Relaxed structures from a DFT study of SF4 adsorbed on bare Ru(0001)

They can include metastable forms and reference structures, such as a clean host or a free molecule. Learned potentials proposed many of the starting structures, and made any amorphous part.

A slab (F4Ru64S), relaxed in r2SCAN+rVV10 with the first 32 atoms held:
69
Lattice="10.788 0 0 -5.394 9.3427 0 0 0 27" pbc="T T F"
Ru 0 1.557 5
Ru 2.697 1.557 5
Ru 5.394 1.557 5
Ru 8.091 1.557 5
Ru -1.349 3.893 5
Ru 1.349 3.893 5
Ru 4.045 3.893 5
Ru 6.743 3.893 5
Ru -2.697 6.229 5
Ru 0 6.229 5
Ru 2.697 6.229 5
Ru 5.394 6.229 5
Ru -4.045 8.564 5
Ru -1.349 8.564 5
Ru 1.349 8.564 5
Ru 4.045 8.564 5
Ru 1.349 0.779 7.126
Ru 4.045 0.779 7.126
Ru 6.743 0.779 7.126
Ru 9.44 0.779 7.126
Ru 0 3.114 7.126
Ru 2.697 3.114 7.126
Ru 5.394 3.114 7.126
Ru 8.091 3.114 7.126
Ru -1.349 5.45 7.126
Ru 1.349 5.45 7.126
Ru 4.045 5.45 7.126
Ru 6.743 5.45 7.126
Ru -2.697 7.786 7.126
Ru 0 7.786 7.126
Ru 2.697 7.786 7.126
Ru 5.394 7.786 7.126
Ru 0.013 1.556 9.21
Ru 2.707 1.552 9.247
Ru 5.396 1.557 9.245
Ru 1.358 3.891 9.25
Ru 4.054 3.89 9.227
Ru 2.707 6.214 9.246
Ru 1.358 8.56 9.242
Ru 8.1 1.541 9.251
Ru -1.335 3.894 9.258
Ru 6.751 3.887 9.256
Ru -2.687 6.224 9.25
Ru 0.012 6.227 9.256
Ru 5.402 6.225 9.255
Ru -4.03 8.56 9.255
Ru -1.338 8.56 9.255
Ru 4.045 8.564 9.251
Ru 4.074 0.749 11.292
Ru 1.333 0.772 11.3
Ru 6.735 0.777 11.291
Ru 9.459 0.784 11.303
Ru -0.008 3.097 11.297
Ru 5.431 3.114 11.288
Ru 8.071 3.125 11.281
Ru -1.349 5.459 11.295
Ru 1.344 5.484 11.296
Ru 4.071 5.478 11.29
Ru 6.755 5.451 11.297
Ru -2.686 7.773 11.296
Ru 0.01 7.791 11.295
Ru 2.692 7.772 11.293
Ru 5.396 7.753 11.278
Ru 2.719 3.125 11.531
F 0.003 1.511 12.945
S 2.781 3.155 13.543
F 3.941 3.836 14.403
F 2.815 1.855 14.462
F 1.664 3.819 14.464

A slab (F4Ru64S), relaxed in r2SCAN+rVV10 with the first 32 atoms held:
69
Lattice="10.788 0 0 -5.394 9.3427 0 0 0 27" pbc="T T F"
Ru 0 1.557 5
Ru 2.697 1.557 5
Ru 5.394 1.557 5
Ru 8.091 1.557 5
Ru -1.349 3.893 5
Ru 1.349 3.893 5
Ru 4.045 3.893 5
Ru 6.743 3.893 5
Ru -2.697 6.229 5
Ru 0 6.229 5
Ru 2.697 6.229 5
Ru 5.394 6.229 5
Ru -4.045 8.564 5
Ru -1.349 8.564 5
Ru 1.349 8.564 5
Ru 4.045 8.564 5
Ru 1.349 0.779 7.126
Ru 4.045 0.779 7.126
Ru 6.743 0.779 7.126
Ru 9.44 0.779 7.126
Ru 0 3.114 7.126
Ru 2.697 3.114 7.126
Ru 5.394 3.114 7.126
Ru 8.091 3.114 7.126
Ru -1.349 5.45 7.126
Ru 1.349 5.45 7.126
Ru 4.045 5.45 7.126
Ru 6.743 5.45 7.126
Ru -2.697 7.786 7.126
Ru 0 7.786 7.126
Ru 2.697 7.786 7.126
Ru 5.394 7.786 7.126
Ru 0.002 1.536 9.244
Ru 2.71 1.553 9.239
Ru 5.4 1.556 9.246
Ru 8.102 1.555 9.249
Ru 1.353 3.891 9.22
Ru -2.691 6.219 9.23
Ru 0.009 6.222 9.246
Ru 2.711 6.221 9.23
Ru -1.341 3.892 9.257
Ru 4.053 3.896 9.263
Ru 6.751 3.886 9.25
Ru 5.403 6.227 9.25
Ru -4.038 8.562 9.267
Ru -1.345 8.558 9.255
Ru 1.357 8.556 9.256
Ru 4.052 8.561 9.253
Ru 1.367 0.792 11.301
Ru 4.071 0.769 11.286
Ru 6.749 0.785 11.295
Ru 9.408 0.757 11.291
Ru 0.013 3.06 11.289
Ru 2.688 3.102 11.297
Ru 5.407 3.116 11.295
Ru 8.076 3.113 11.299
Ru 6.747 5.443 11.295
Ru 4.069 5.454 11.296
Ru -2.702 7.783 11.291
Ru 0.001 7.843 11.31
Ru 2.714 7.795 11.293
Ru 5.395 7.768 11.294
Ru -1.358 5.452 11.368
Ru 1.349 5.474 11.366
F 1.358 2.306 12.929
S 0.094 5.57 13.168
F -0.433 6.914 13.956
F -0.589 4.499 14.182
F 1.362 5.589 14.284

A slab (F4Ru64S), relaxed in rev-vdW-DF2 with the first 32 atoms held:
69
Lattice="10.8452 0 0 -5.4226 9.3922 0 0 0 27.1431" pbc="T T F"
Ru 0 1.565 5.026
Ru 2.711 1.565 5.026
Ru 5.423 1.565 5.026
Ru 8.134 1.565 5.026
Ru -1.356 3.914 5.026
Ru 1.356 3.914 5.026
Ru 4.066 3.914 5.026
Ru 6.779 3.914 5.026
Ru -2.711 6.262 5.026
Ru 0 6.262 5.026
Ru 2.711 6.262 5.026
Ru 5.423 6.262 5.026
Ru -4.066 8.609 5.026
Ru -1.356 8.609 5.026
Ru 1.356 8.609 5.026
Ru 4.066 8.609 5.026
Ru 1.356 0.783 7.164
Ru 4.066 0.783 7.164
Ru 6.779 0.783 7.164
Ru 9.49 0.783 7.164
Ru 0 3.131 7.164
Ru 2.711 3.131 7.164
Ru 5.423 3.131 7.164
Ru 8.134 3.131 7.164
Ru -1.356 5.479 7.164
Ru 1.356 5.479 7.164
Ru 4.066 5.479 7.164
Ru 6.779 5.479 7.164
Ru -2.711 7.827 7.164
Ru 0 7.827 7.164
Ru 2.711 7.827 7.164
Ru 5.423 7.827 7.164
Ru 0.002 1.564 9.299
Ru 2.72 1.562 9.311
Ru 5.42 1.552 9.292
Ru 8.144 1.553 9.287
Ru -1.347 3.913 9.312
Ru 1.356 3.898 9.294
Ru 4.076 3.909 9.296
Ru 6.782 3.919 9.282
Ru -2.703 6.253 9.297
Ru 0.003 6.259 9.312
Ru 2.719 6.264 9.283
Ru 5.428 6.261 9.308
Ru -4.061 8.605 9.301
Ru -1.358 8.608 9.284
Ru 1.362 8.605 9.309
Ru 4.083 8.607 9.285
Ru 9.532 0.781 11.349
Ru 5.458 3.112 11.345
Ru 6.791 5.51 11.349
Ru 1.355 0.768 11.353
Ru 4.029 0.761 11.352
Ru 6.781 0.835 11.361
Ru -0.023 3.108 11.35
Ru 2.719 3.144 11.354
Ru 8.131 3.129 11.351
Ru 1.361 5.424 11.355
Ru -1.373 5.472 11.361
Ru 4.066 5.465 11.356
Ru -2.718 7.821 11.357
Ru -0.053 7.822 11.431
Ru 2.763 7.828 11.427
Ru 5.44 7.831 11.356
F 6.744 2.433 13.002
F 2.773 4.615 13
S 1.357 7.879 13.134
F 1.37 9.099 14.267
F 1.323 6.759 14.36

A slab (F4Ru64S), relaxed in vdW-DF2 with the first 32 atoms held:
69
Lattice="11.1785 0 0 -5.5893 9.6809 0 0 0 27.9774" pbc="T T F"
Ru 0 1.613 5.181
Ru 2.795 1.613 5.181
Ru 5.589 1.613 5.181
Ru 8.384 1.613 5.181
Ru -1.398 4.034 5.181
Ru 1.398 4.034 5.181
Ru 4.191 4.034 5.181
Ru 6.987 4.034 5.181
Ru -2.795 6.455 5.181
Ru 0 6.455 5.181
Ru 2.795 6.455 5.181
Ru 5.589 6.455 5.181
Ru -4.191 8.874 5.181
Ru -1.398 8.874 5.181
Ru 1.398 8.874 5.181
Ru 4.191 8.874 5.181
Ru 1.398 0.807 7.384
Ru 4.191 0.807 7.384
Ru 6.987 0.807 7.384
Ru 9.782 0.807 7.384
Ru 0 3.227 7.384
Ru 2.795 3.227 7.384
Ru 5.589 3.227 7.384
Ru 8.384 3.227 7.384
Ru -1.398 5.647 7.384
Ru 1.398 5.647 7.384
Ru 4.191 5.647 7.384
Ru 6.987 5.647 7.384
Ru -2.795 8.068 7.384
Ru 0 8.068 7.384
Ru 2.795 8.068 7.384
Ru 5.589 8.068 7.384
Ru 0.006 1.614 9.605
Ru 2.794 1.611 9.579
Ru 5.596 1.603 9.585
Ru 8.394 1.609 9.594
Ru -1.395 4.021 9.566
Ru 1.406 4.022 9.577
Ru 4.186 4.041 9.589
Ru 6.991 4.035 9.57
Ru 2.803 6.443 9.602
Ru -2.801 6.466 9.603
Ru 0.009 6.469 9.576
Ru 5.594 6.457 9.575
Ru -4.19 8.88 9.597
Ru -1.391 8.874 9.587
Ru 1.403 8.877 9.568
Ru 4.206 8.88 9.588
Ru 1.369 0.808 11.692
Ru 4.149 0.827 11.718
Ru 9.809 0.84 11.701
Ru 0.006 3.242 11.705
Ru 2.796 3.235 11.682
Ru 5.585 3.211 11.672
Ru 8.348 3.226 11.714
Ru 1.386 5.606 11.691
Ru 7.015 5.608 11.707
Ru -1.351 5.684 11.67
Ru 4.212 5.682 11.723
Ru 5.571 8.049 11.727
Ru -2.777 8.069 11.697
Ru -0.06 8.06 11.745
Ru 2.813 8.069 11.725
Ru 6.985 0.9 11.751
F 7.788 4.496 13.446
F 0.041 4.782 13.383
S 1.378 8.909 13.434
F 4.826 6.898 13.467
F 3.894 1.005 13.69

A slab (F4Ru64S), relaxed in rev-vdW-DF2 with the first 32 atoms held:
69
Lattice="10.8452 0 0 -5.4226 9.3922 0 0 0 27.1431" pbc="T T F"
Ru 0 1.565 5.026
Ru 2.711 1.565 5.026
Ru 5.423 1.565 5.026
Ru 8.134 1.565 5.026
Ru -1.356 3.914 5.026
Ru 1.356 3.914 5.026
Ru 4.066 3.914 5.026
Ru 6.779 3.914 5.026
Ru -2.711 6.262 5.026
Ru 0 6.262 5.026
Ru 2.711 6.262 5.026
Ru 5.423 6.262 5.026
Ru -4.066 8.609 5.026
Ru -1.356 8.609 5.026
Ru 1.356 8.609 5.026
Ru 4.066 8.609 5.026
Ru 1.356 0.783 7.164
Ru 4.066 0.783 7.164
Ru 6.779 0.783 7.164
Ru 9.49 0.783 7.164
Ru 0 3.131 7.164
Ru 2.711 3.131 7.164
Ru 5.423 3.131 7.164
Ru 8.134 3.131 7.164
Ru -1.356 5.479 7.164
Ru 1.356 5.479 7.164
Ru 4.066 5.479 7.164
Ru 6.779 5.479 7.164
Ru -2.711 7.827 7.164
Ru 0 7.827 7.164
Ru 2.711 7.827 7.164
Ru 5.423 7.827 7.164
Ru 0.001 1.547 9.293
Ru 2.723 1.562 9.287
Ru 5.427 1.565 9.293
Ru 8.143 1.564 9.296
Ru -1.348 3.912 9.305
Ru 1.359 3.912 9.271
Ru 4.073 3.917 9.31
Ru 6.785 3.908 9.297
Ru -2.706 6.254 9.281
Ru 0.008 6.257 9.293
Ru 2.723 6.255 9.28
Ru 5.43 6.26 9.298
Ru -4.06 8.608 9.315
Ru -1.353 8.604 9.302
Ru 1.362 8.603 9.304
Ru 4.071 8.607 9.3
Ru 4.093 0.775 11.346
Ru 1.373 0.794 11.361
Ru 6.784 0.792 11.355
Ru 9.456 0.762 11.352
Ru 0.007 3.081 11.351
Ru 2.706 3.121 11.357
Ru 5.433 3.132 11.356
Ru 8.119 3.129 11.36
Ru -1.369 5.482 11.423
Ru 1.362 5.498 11.421
Ru 4.088 5.484 11.356
Ru 6.781 5.473 11.356
Ru -2.72 7.827 11.352
Ru 2.729 7.838 11.354
Ru 5.422 7.811 11.355
Ru 0 7.885 11.372
F 1.374 2.311 13.002
S 0.086 5.633 13.238
F -0.42 7.061 13.986
F -0.634 4.593 14.307
F 1.368 5.669 14.376

A slab (F4Ru64S), relaxed in vdW-DF2 with the first 32 atoms held:
69
Lattice="11.1785 0 0 -5.5893 9.6809 0 0 0 27.9774" pbc="T T F"
Ru 0 1.613 5.181
Ru 2.795 1.613 5.181
Ru 5.589 1.613 5.181
Ru 8.384 1.613 5.181
Ru -1.398 4.034 5.181
Ru 1.398 4.034 5.181
Ru 4.191 4.034 5.181
Ru 6.987 4.034 5.181
Ru -2.795 6.455 5.181
Ru 0 6.455 5.181
Ru 2.795 6.455 5.181
Ru 5.589 6.455 5.181
Ru -4.191 8.874 5.181
Ru -1.398 8.874 5.181
Ru 1.398 8.874 5.181
Ru 4.191 8.874 5.181
Ru 1.398 0.807 7.384
Ru 4.191 0.807 7.384
Ru 6.987 0.807 7.384
Ru 9.782 0.807 7.384
Ru 0 3.227 7.384
Ru 2.795 3.227 7.384
Ru 5.589 3.227 7.384
Ru 8.384 3.227 7.384
Ru -1.398 5.647 7.384
Ru 1.398 5.647 7.384
Ru 4.191 5.647 7.384
Ru 6.987 5.647 7.384
Ru -2.795 8.068 7.384
Ru 0 8.068 7.384
Ru 2.795 8.068 7.384
Ru 5.589 8.068 7.384
Ru 0 1.592 9.579
Ru 2.803 1.609 9.582
Ru 5.593 1.62 9.565
Ru 8.393 1.613 9.598
Ru -1.394 4.034 9.602
Ru 1.405 4.039 9.57
Ru 4.195 4.034 9.595
Ru 6.994 4.026 9.582
Ru 2.807 6.448 9.573
Ru 5.595 6.449 9.586
Ru -2.795 6.45 9.571
Ru 0.007 6.451 9.6
Ru -4.184 8.87 9.596
Ru -1.404 8.862 9.575
Ru 1.41 8.864 9.57
Ru 4.192 8.872 9.584
Ru 1.407 0.813 11.7
Ru 4.225 0.789 11.688
Ru 6.99 0.809 11.697
Ru 9.752 0.781 11.695
Ru -0.005 3.16 11.693
Ru 2.801 3.217 11.705
Ru 8.367 3.221 11.707
Ru 5.601 3.263 11.694
Ru 6.98 5.64 11.703
Ru 4.207 5.65 11.703
Ru -2.838 8.043 11.696
Ru 0.003 8.127 11.695
Ru 2.839 8.062 11.694
Ru 5.589 8.052 11.698
Ru -1.459 5.641 11.793
Ru 1.454 5.647 11.792
F 5.554 0.119 13.382
F 1.484 2.312 13.381
S -0.002 5.692 13.538
F 0.01 6.969 14.704
F -0.051 4.526 14.807
